Relaxed structures from a DFT study of interstitial H in amorphous InGaZnO4 of low density (5.24 g/cm³)

They can include metastable forms and reference structures, such as a clean host or a free molecule. Learned potentials proposed many of the starting structures, and made any amorphous part.

A periodic cell (24 Ga, 1 H, 24 In, 96 O and 24 Zn atoms, charge -1), relaxed in HSE06:
169
Lattice="13.4297 0 0 0 13.4297 0 0 0 13.4297" pbc="T T T"
In 11.565 0.244 0.034
O 4.193 1.969 0.098
In 7.748 5.165 0.099
Zn 4.261 5.943 0.124
O 5.408 10.02 0.247
O 6.997 1.778 0.326
O 8.884 9.754 0.255
O 12.526 2.381 0.732
O 9.984 1.551 0.895
O 11.377 8.012 0.852
Ga 9.636 11.237 1.149
O 1.945 0.063 1.297
O 1.876 2.958 1.384
O 8.501 6.431 1.506
In 9.48 8.17 1.566
O 5.052 12.746 1.644
O 3.516 5.306 1.728
Ga 4.782 10.838 1.686
O 7.987 3.823 1.786
In 13.244 8.177 1.825
O 12.5 13.168 1.779
Ga 6.716 2.564 2.018
In 0.528 1.325 2.105
O 8.509 12.272 2.114
Ga 3.481 3.501 2.153
In 11.135 2.794 2.264
O 3.11 10.667 2.276
Zn 9.212 0.562 2.375
O 10.7 10.528 2.443
O 1.691 7.743 2.569
Zn 2.966 12.607 2.586
O 5.107 2.906 2.771
O 6.212 10.64 2.839
O 10.813 4.686 2.883
Zn 8.876 5.093 2.935
Zn 12.36 11.59 2.93
O 7.455 1.206 3.007
In 6.623 12.712 3.031
O 0.012 9.888 3.108
Zn 2.049 9.493 3.344
In 2.381 5.989 3.362
O 12.153 7.281 3.427
O 0.495 4.885 3.543
O 8.729 8.471 3.461
O 12.676 2.223 3.623
O 1.757 1.542 3.912
O 10.057 1.498 3.871
O 2.971 3.927 3.944
Ga 12.182 5.492 3.852
Zn 9.656 10.157 3.994
Ga 1.191 3.281 4.319
Ga 6.601 9.707 4.316
O 3.236 12.615 4.45
O 6.188 7.96 4.518
O 7.977 5.489 4.602
O 12.061 12.71 4.629
Ga 7.927 7.298 4.684
Ga 11.684 1.073 4.751
Zn 4.752 3.22 4.766
Zn 8.252 1.338 4.862
In 12.641 8.699 4.85
O 3.37 6.582 5.059
O 8.076 10.555 5.128
O 6.729 13.064 5.054
O 2.843 9.356 5.206
Ga 2.762 0.736 5.265
O 10.972 9.789 5.396
O 6.778 2.565 5.463
Zn 4.468 8.168 5.468
O 11.903 5.335 5.643
Zn 3.597 11.143 5.57
O 5.441 10.393 5.658
O 4.336 1.58 5.805
O 0.238 10.176 6.022
O 0.983 3.598 6.078
O 0.484 7.506 6.053
Ga 6.798 11.566 6.238
In 7.41 4.316 6.27
O 8.62 7.809 6.291
In 12.097 11.498 6.329
O 11.459 1.803 6.432
Ga 6.079 0.978 6.466
O 4.841 4.387 6.485
Ga 1.551 8.998 6.517
Zn 11.317 3.85 6.721
In 0.297 5.486 6.698
Ga 3.636 5.778 6.672
O 1.742 0.735 6.761
O 8.253 0.746 6.799
In 9.403 9.702 6.882
O 9.35 3.872 6.99
O 10.29 11.546 7.329
O 5.78 12.685 7.342
Zn 9.532 2.057 7.431
O 4.602 7.339 7.363
O 3.004 11.516 7.454
Zn 4.244 2.897 7.687
O 7.195 5.623 7.832
O 2.146 5.709 7.755
O 7.788 10.887 7.787
In 1.637 2.619 7.864
O 12.901 12.479 7.906
Zn 12.195 0.855 8.046
In 8.986 6.719 8.023
O 12.738 4.191 8.095
O 5.77 1.796 8.182
O 2.042 8.822 8.241
In 1.449 12.723 8.204
In 8.936 12.764 8.206
O 10.215 8.448 8.333
Ga 4.604 11.676 8.287
Ga 6.043 6.914 8.386
O 10.312 0.9 8.827
O 5.235 10.033 8.832
Zn 1.342 7.125 8.907
O 0.33 1.446 9.036
O 7.468 7.963 9.083
O 13.01 6.748 9.413
In 3.744 8.689 9.385
O 10.117 5.835 9.495
Ga 5.866 0.694 9.63
In 7.196 10.001 9.61
O 7.49 13.187 9.688
H 3.595 3.484 9.764
In 11.255 7.671 9.845
O 4.555 12.728 9.802
O 4.409 3.967 9.981
In 12.478 4.809 10.014
O 5.193 6.964 10.052
O 1.698 12.551 10.281
O 2.503 7.253 10.47
Zn 10.565 1.61 10.566
Zn 3.72 5.732 10.593
O 8.756 11.02 10.747
Zn 0.593 0.766 10.81
O 10.97 3.546 10.858
Zn 6.994 7.263 10.989
Ga 3.289 11.995 10.996
O 3.535 10.106 11.111
O 5.763 1.483 11.274
Ga 9.783 5.099 11.258
Ga 8.229 12.755 11.328
O 11.379 8.944 11.462
O 6.442 9.129 11.481
O 12.171 0.991 11.648
O 0.138 4.191 11.685
O 11.359 6.147 11.719
O 9.174 0.857 11.761
O 8.352 6.253 11.78
Zn 10.174 10.332 11.915
In 4.935 3.258 11.996
O 1.681 1.651 12.133
Zn 12.244 2.946 12.323
O 3.239 4.715 12.253
Zn 1.967 7.649 12.288
Ga 4.676 9.183 12.261
O 8.946 3.798 12.474
Ga 11.986 7.605 12.624
O 7.046 12.28 12.616
O 3.733 12.781 12.57
In 1.646 3.608 12.874
O 5.817 4.894 12.934
O 3.814 7.702 12.869
Zn 7.18 10.352 12.951
In 5.611 0.278 13.12
Ga 8.672 2.088 13.055
O 10.488 11.912 13.097
O 0.326 7.76 13.167
Ga 2.773 0.775 13.285

A periodic cell (24 Ga, 1 H, 24 In, 96 O and 24 Zn atoms, charge -1), relaxed in r2SCAN:
169
Lattice="13.4297 0 0 0 13.4297 0 0 0 13.4297" pbc="T T T"
In 7.69 5.2 0.218
O 8.873 9.74 0.201
O 5.366 10.095 0.234
O 4.083 2.198 0.284
O 6.967 1.827 0.432
O 11.41 7.971 0.671
O 12.518 2.241 0.818
O 9.931 1.482 1.073
H 1.357 3.608 1.129
Ga 9.608 11.23 1.099
O 1.931 0.08 1.264
O 8.604 6.485 1.515
O 1.741 2.869 1.616
O 3.441 5.168 1.593
In 9.62 8.236 1.606
In 13.282 8.085 1.658
Ga 4.763 10.886 1.703
O 5.042 12.807 1.695
O 12.381 13.03 1.71
O 7.938 3.902 1.94
Ga 3.598 3.357 1.961
In 0.404 1.105 2.181
Ga 6.755 2.571 2.16
In 11.113 2.773 2.331
O 10.697 10.364 2.313
O 3.079 10.71 2.258
O 8.598 12.164 2.303
O 1.709 7.688 2.516
Zn 9.347 0.426 2.613
Zn 2.944 12.663 2.601
Zn 12.379 11.451 2.808
O 5.123 2.829 2.87
O 10.821 4.683 2.9
O 0.036 9.817 2.948
O 6.192 10.69 2.861
Zn 8.926 5.179 2.975
O 7.571 1.2 3.082
In 6.63 12.754 3.086
In 2.438 5.913 3.276
O 12.085 7.294 3.284
Zn 2.064 9.457 3.269
O 8.718 8.576 3.45
O 0.482 4.906 3.55
O 12.694 2.212 3.673
Ga 12.17 5.53 3.826
O 1.715 1.428 3.899
O 2.98 3.87 3.856
Zn 9.635 10.289 3.92
O 10.131 1.486 4.017
Ga 1.208 3.219 4.148
Ga 6.633 9.776 4.345
O 6.232 8.018 4.534
O 3.168 12.579 4.471
O 12.19 12.651 4.492
O 8.11 5.589 4.678
Ga 7.989 7.397 4.699
In 12.659 8.685 4.712
Ga 11.769 0.991 4.798
Zn 4.622 3.213 4.843
Zn 8.194 1.356 4.979
O 3.44 6.529 4.982
O 2.925 9.328 5.128
O 8.095 10.728 5.095
O 6.66 13.186 5.12
Ga 2.651 0.686 5.314
O 11.018 9.874 5.305
Zn 4.499 8.14 5.401
O 6.681 2.605 5.537
O 11.914 5.556 5.635
Zn 3.621 11.123 5.561
O 5.483 10.47 5.693
O 4.194 1.554 5.792
O 0.34 10.165 5.792
O 1.022 3.526 5.951
O 0.523 7.507 5.955
In 12.217 11.492 6.213
In 7.511 4.325 6.274
O 8.682 8.065 6.253
Ga 6.788 11.685 6.264
Ga 1.599 8.986 6.417
Ga 5.845 1.073 6.497
In 0.398 5.445 6.507
O 11.826 1.412 6.597
O 4.856 4.406 6.587
Ga 3.67 5.808 6.64
O 1.504 0.668 6.737
O 8.48 0.889 6.811
In 9.452 9.989 6.799
O 9.421 3.754 6.881
Zn 10.965 4.791 7.125
O 10.365 11.862 7.204
Zn 9.999 2.008 7.324
O 4.625 7.363 7.321
In 0.234 2.289 7.401
O 3.042 11.572 7.445
O 5.807 12.794 7.426
O 2.155 5.672 7.664
O 7.296 5.754 7.766
O 7.817 11.026 7.791
O 12.723 4.189 8
In 8.985 7.064 8.014
O 12.996 11.897 8.073
O 2.059 8.823 8.153
In 8.848 12.896 8.241
O 5.756 1.818 8.265
Zn 4.973 3.54 8.302
Ga 4.617 11.751 8.323
In 1.45 12.685 8.268
Ga 6.061 6.96 8.377
Zn 11.923 13.42 8.444
O 10.071 8.934 8.488
O 10.677 6.133 8.643
Zn 1.433 7.07 8.818
O 5.285 10.113 8.821
O 10.321 0.839 8.993
O 0.106 1.031 9.051
O 7.475 8.047 9.106
In 11.551 8.014 9.437
In 3.753 8.793 9.357
O 13.181 6.86 9.629
In 7.237 10.082 9.635
Ga 5.851 0.728 9.736
O 7.472 13.241 9.821
In 12.257 4.923 9.946
O 4.532 12.781 9.853
O 5.033 4.299 9.983
O 5.232 7.172 10.029
O 10.506 3.72 10.348
O 2.594 7.269 10.357
O 1.693 12.478 10.362
In 2.008 3.385 10.536
Zn 3.899 5.789 10.489
Zn 10.577 1.815 10.648
O 8.757 11.071 10.781
Zn 0.52 0.543 10.878
Zn 7.002 7.294 11.009
O 3.573 10.172 11.131
Ga 3.315 12.051 11.094
O 0.127 4.037 11.267
O 11.373 8.912 11.321
O 5.694 1.529 11.379
Ga 8.296 12.799 11.44
Ga 9.712 4.945 11.47
O 6.467 9.151 11.521
O 11.238 6.036 11.605
O 12.161 1.053 11.658
O 8.266 6.094 11.697
O 9.231 0.928 11.879
In 4.931 3.39 11.932
Zn 10.134 10.236 11.89
O 3.187 4.683 11.978
O 1.49 1.729 12.115
Zn 1.938 7.516 12.131
Ga 4.668 9.172 12.27
Ga 11.957 7.518 12.421
Zn 13.123 2.724 12.515
O 3.688 13.018 12.593
O 7.085 12.352 12.736
O 9.099 3.803 12.821
O 3.754 7.708 12.842
O 0.307 7.614 13.006
Zn 7.159 10.394 12.969
O 10.373 11.933 13.017
O 5.769 4.936 13.061
In 5.582 0.349 13.211
Ga 8.671 2.074 13.228
Ga 2.675 1.02 13.314
In 11.428 0.29 13.428
Zn 4.075 5.891 13.414

A periodic cell (24 Ga, 1 H, 24 In, 96 O and 24 Zn atoms, charge -1), relaxed in HSE06:
169
Lattice="13.4297 0 0 0 13.4297 0 0 0 13.4297" pbc="T T T"
In 11.464 0.288 0.03
In 7.684 5.193 0.182
O 8.879 9.765 0.206
O 4.107 2.206 0.27
O 5.414 10.059 0.263
O 6.991 1.81 0.437
O 11.385 7.943 0.712
O 12.543 2.246 0.847
O 9.964 1.516 1.056
H 1.373 3.61 1.142
Ga 9.616 11.243 1.116
O 1.952 0.101 1.276
O 8.58 6.479 1.472
O 1.775 2.849 1.566
O 3.441 5.173 1.594
In 9.562 8.232 1.56
In 13.264 8.084 1.686
Ga 4.802 10.88 1.707
O 5.063 12.799 1.69
O 12.427 13.035 1.723
O 7.925 3.912 1.904
Ga 3.604 3.366 1.955
Ga 6.752 2.581 2.147
In 0.428 1.116 2.192
O 3.113 10.685 2.237
O 8.563 12.229 2.218
In 11.143 2.77 2.35
O 10.684 10.404 2.348
O 1.699 7.674 2.5
Zn 9.319 0.475 2.578
Zn 2.953 12.625 2.583
Zn 12.378 11.453 2.827
O 5.131 2.863 2.862
O 10.822 4.668 2.921
Zn 8.92 5.178 2.943
O 6.203 10.705 2.891
O 0.034 9.803 2.961
O 7.553 1.224 3.092
In 6.643 12.766 3.075
Zn 2.075 9.443 3.248
In 2.41 5.898 3.255
O 12.129 7.276 3.32
O 8.764 8.518 3.439
O 0.469 4.871 3.517
O 12.69 2.186 3.685
O 2.963 3.864 3.837
Ga 12.175 5.513 3.846
O 1.694 1.441 3.922
O 10.137 1.47 4.01
Zn 9.669 10.198 3.964
Ga 1.207 3.226 4.181
Ga 6.62 9.795 4.379
O 6.24 8.034 4.514
O 3.101 12.549 4.466
O 12.177 12.623 4.526
O 8.102 5.582 4.66
Ga 7.984 7.389 4.691
In 12.681 8.667 4.737
Ga 11.764 0.965 4.798
Zn 4.601 3.216 4.84
Zn 8.19 1.341 4.986
O 3.403 6.5 4.956
O 2.933 9.317 5.12
O 8.114 10.698 5.111
O 6.685 13.178 5.109
Ga 2.645 0.67 5.306
Zn 4.487 8.088 5.356
O 11.036 9.824 5.358
O 6.698 2.6 5.577
Zn 3.622 11.118 5.568
O 4.21 1.517 5.73
O 11.93 5.545 5.655
O 5.494 10.499 5.713
O 0.346 10.148 5.805
O 1.01 3.555 5.972
O 0.535 7.501 5.977
O 8.679 8.056 6.243
In 12.221 11.459 6.234
In 7.552 4.315 6.261
Ga 6.816 11.697 6.266
Ga 1.616 8.978 6.416
Ga 5.832 1.074 6.494
O 11.847 1.4 6.593
O 4.771 4.371 6.575
In 0.379 5.455 6.574
Ga 3.629 5.795 6.622
O 1.548 0.7 6.766
O 8.535 0.843 6.798
In 9.459 9.962 6.836
O 9.434 3.734 6.877
Zn 10.96 4.794 7.146
Zn 10.019 1.987 7.319
O 4.625 7.325 7.257
O 10.385 11.807 7.255
In 0.242 2.287 7.398
O 3.062 11.607 7.448
O 5.826 12.802 7.416
O 2.141 5.703 7.685
O 7.264 5.744 7.73
O 7.826 11.026 7.803
O 12.711 4.162 8.017
In 8.938 7.053 7.998
O 2.101 8.849 8.148
O 13.029 11.918 8.054
In 8.874 12.883 8.246
O 5.713 1.815 8.257
Zn 4.908 3.529 8.296
Ga 6.022 6.944 8.346
Ga 4.636 11.768 8.319
In 1.469 12.7 8.267
Zn 11.948 -0.001 8.442
O 10.035 8.885 8.517
O 10.581 6.088 8.668
Zn 1.425 7.13 8.833
O 5.276 10.13 8.845
O 10.335 0.823 9.002
O 0.118 1.042 9.053
O 7.431 8.033 9.078
In 3.742 8.831 9.405
O 13.124 6.817 9.487
In 11.453 7.918 9.519
In 7.231 10.063 9.626
Ga 5.85 0.747 9.732
O 7.484 13.285 9.792
O 4.548 12.789 9.853
O 5.012 4.329 9.96
In 12.285 4.896 9.957
O 5.189 7.19 9.99
O 10.55 3.717 10.386
O 2.558 7.325 10.389
O 1.712 12.481 10.351
In 1.997 3.396 10.532
Zn 3.858 5.813 10.48
Zn 10.583 1.796 10.661
O 8.724 11.083 10.791
Zn 0.532 0.54 10.88
Zn 6.973 7.284 10.978
Ga 3.33 12.072 11.098
O 3.59 10.193 11.166
O 0.135 4.064 11.31
O 11.375 8.936 11.339
O 5.693 1.559 11.369
Ga 9.715 4.964 11.441
Ga 8.256 12.828 11.414
O 11.221 6.117 11.54
O 6.462 9.144 11.51
O 12.17 1.046 11.689
O 8.259 6.093 11.661
O 9.217 0.926 11.879
In 4.923 3.416 11.895
Zn 10.156 10.299 11.88
O 3.191 4.699 11.973
O 1.498 1.724 12.115
Zn 1.937 7.573 12.18
Ga 4.683 9.181 12.296
Zn 13.149 2.712 12.533
Ga 11.94 7.553 12.456
O 3.694 13.044 12.59
O 7.038 12.366 12.685
O 9.086 3.815 12.785
O 3.761 7.721 12.856
Zn 7.173 10.414 12.933
O 5.775 4.947 13.023
O 0.284 7.656 13.032
O 10.425 11.934 13.051
In 5.578 0.378 13.204
Ga 8.685 2.087 13.221
Ga 2.683 1.045 13.324
Zn 4.084 5.89 13.416

A periodic cell (24 Ga, 24 In, 96 O and 24 Zn atoms), relaxed in r2SCAN:
168
Lattice="13.4297 0 0 0 13.4297 0 0 0 13.4297" pbc="T T T"
In 11.42 0.292 0.045
Ga 2.606 1.084 0.167
O 8.861 9.732 0.243
O 5.318 10.16 0.179
In 7.862 5.285 0.305
O 6.905 1.99 0.376
O 4.221 2.068 0.385
O 11.471 8.021 0.649
O 12.505 2.214 0.832
O 9.91 1.483 1.117
Ga 9.599 11.225 1.124
O 1.851 13.263 1.34
O 1.895 2.505 1.393
O 3.423 5.118 1.551
O 8.733 6.534 1.635
In 13.312 8.116 1.64
In 9.742 8.287 1.728
Ga 4.792 10.868 1.729
O 5.046 12.786 1.761
O 12.317 13.088 1.799
Ga 3.463 3.297 2.013
O 7.956 3.925 1.996
In 0.462 1.109 2.232
Ga 6.735 2.616 2.2
In 11.131 2.785 2.327
O 10.714 10.333 2.317
O 1.704 7.691 2.523
O 3.179 10.676 2.458
O 8.682 12.112 2.458
Zn 9.371 0.42 2.652
Zn 2.943 12.623 2.729
O 6.266 10.66 2.833
Zn 12.397 11.478 2.824
O 5.095 2.9 2.902
O 10.85 4.688 2.894
O 7.556 1.187 3.028
O 0.051 9.842 2.951
Zn 8.971 5.174 3.051
In 6.641 12.731 3.132
In 2.446 5.911 3.248
O 12.009 7.352 3.264
Zn 2.063 9.424 3.338
O 8.649 8.675 3.497
O 12.695 2.251 3.701
O 0.463 4.976 3.696
O 2.894 3.865 3.837
Ga 12.13 5.595 3.842
Zn 9.58 10.433 3.914
O 1.679 1.443 4.05
O 10.105 1.509 4.076
Ga 1.135 3.234 4.231
Ga 6.678 9.759 4.338
O 12.178 12.699 4.524
O 6.242 8.022 4.644
O 3.308 12.71 4.59
O 8.153 5.621 4.708
Ga 8.015 7.425 4.748
In 12.578 8.775 4.683
Ga 11.764 1.032 4.828
Zn 4.652 3.291 4.816
O 3.449 6.606 4.947
Zn 8.225 1.375 4.963
O 6.672 13.22 5.149
O 2.877 9.367 5.228
O 8.068 10.774 5.158
O 10.965 9.974 5.3
Ga 2.723 0.793 5.43
O 6.714 2.638 5.488
Zn 4.492 8.218 5.454
Zn 3.605 11.158 5.61
O 11.839 5.576 5.652
O 5.465 10.479 5.668
O 0.28 10.253 5.789
O 0.407 7.587 5.926
O 1.044 3.56 6.03
O 4.22 1.736 6.056
In 12.163 11.56 6.25
In 7.549 4.324 6.264
O 8.766 8.089 6.273
Ga 6.748 11.687 6.287
In 0.348 5.504 6.432
Ga 1.482 9.036 6.433
O 4.761 4.454 6.531
Ga 6.036 1.134 6.585
O 11.806 1.439 6.638
Ga 3.621 5.879 6.611
In 9.428 10.024 6.826
O 1.624 0.779 6.898
O 8.297 0.949 6.898
O 9.441 3.752 6.912
Zn 10.952 4.829 7.196
O 10.308 11.915 7.236
Zn 9.933 2.011 7.386
In 0.199 2.338 7.439
O 4.544 7.415 7.458
O 3.05 11.543 7.541
O 5.811 12.828 7.462
O 2.065 5.83 7.563
O 7.34 5.807 7.629
Zn 4.221 3.041 7.804
O 7.775 11.024 7.85
O 12.737 4.252 8.037
In 8.957 7.11 8.059
O 12.976 12.008 8.092
O 1.834 8.91 8.207
O 5.742 1.921 8.329
In 1.459 12.7 8.309
In 8.787 12.908 8.285
Ga 6.023 6.816 8.377
Ga 4.629 11.821 8.399
Zn 11.929 0.097 8.489
O 10.014 8.983 8.562
O 10.664 6.175 8.705
Zn 1.408 7.084 8.852
O 5.25 10.142 8.869
O 10.283 0.865 9.019
O 0.128 1.149 9.135
O 7.352 7.981 9.138
In 3.594 8.968 9.242
O 3.236 3.768 9.279
In 11.544 8.04 9.439
In 7.213 10.001 9.665
Ga 5.852 0.8 9.769
O 13.198 6.911 9.753
O 4.508 12.854 9.918
O 7.457 13.275 9.891
In 12.331 4.935 9.996
O 5.544 6.218 10.026
Zn 3.82 5.49 10.195
O 2.789 7.249 10.267
O 10.597 3.715 10.402
O 1.665 12.475 10.393
Zn 10.581 1.811 10.697
Zn 0.459 0.465 10.937
In 2.158 3.269 10.924
O 8.634 11.013 10.905
Zn 6.962 7.095 11.047
O 3.514 10.192 11.13
Ga 3.284 12.101 11.176
O 0.263 3.969 11.256
O 11.343 8.896 11.329
O 5.686 1.583 11.41
Ga 9.815 4.942 11.533
O 6.379 8.991 11.51
Ga 8.272 12.797 11.51
O 12.175 1.047 11.705
O 11.379 5.957 11.707
O 8.422 6.136 11.78
O 9.221 0.939 11.922
O 3.552 4.505 11.919
Zn 10.084 10.182 11.949
Zn 1.983 7.563 12.026
O 1.573 1.652 12.107
Ga 4.622 9.167 12.256
In 5.249 3.293 12.438
Ga 12.022 7.532 12.408
Zn 13.194 2.732 12.602
O 3.628 13.051 12.678
O 3.735 7.693 12.846
O 7.096 12.364 12.844
O 9.179 3.81 12.883
Zn 7.148 10.338 12.948
O 0.378 7.664 12.953
O 10.337 11.948 13.039
O 5.92 5.09 13.136
In 5.538 0.293 13.269
Ga 8.675 2.098 13.27
Zn 4.131 5.909 13.427
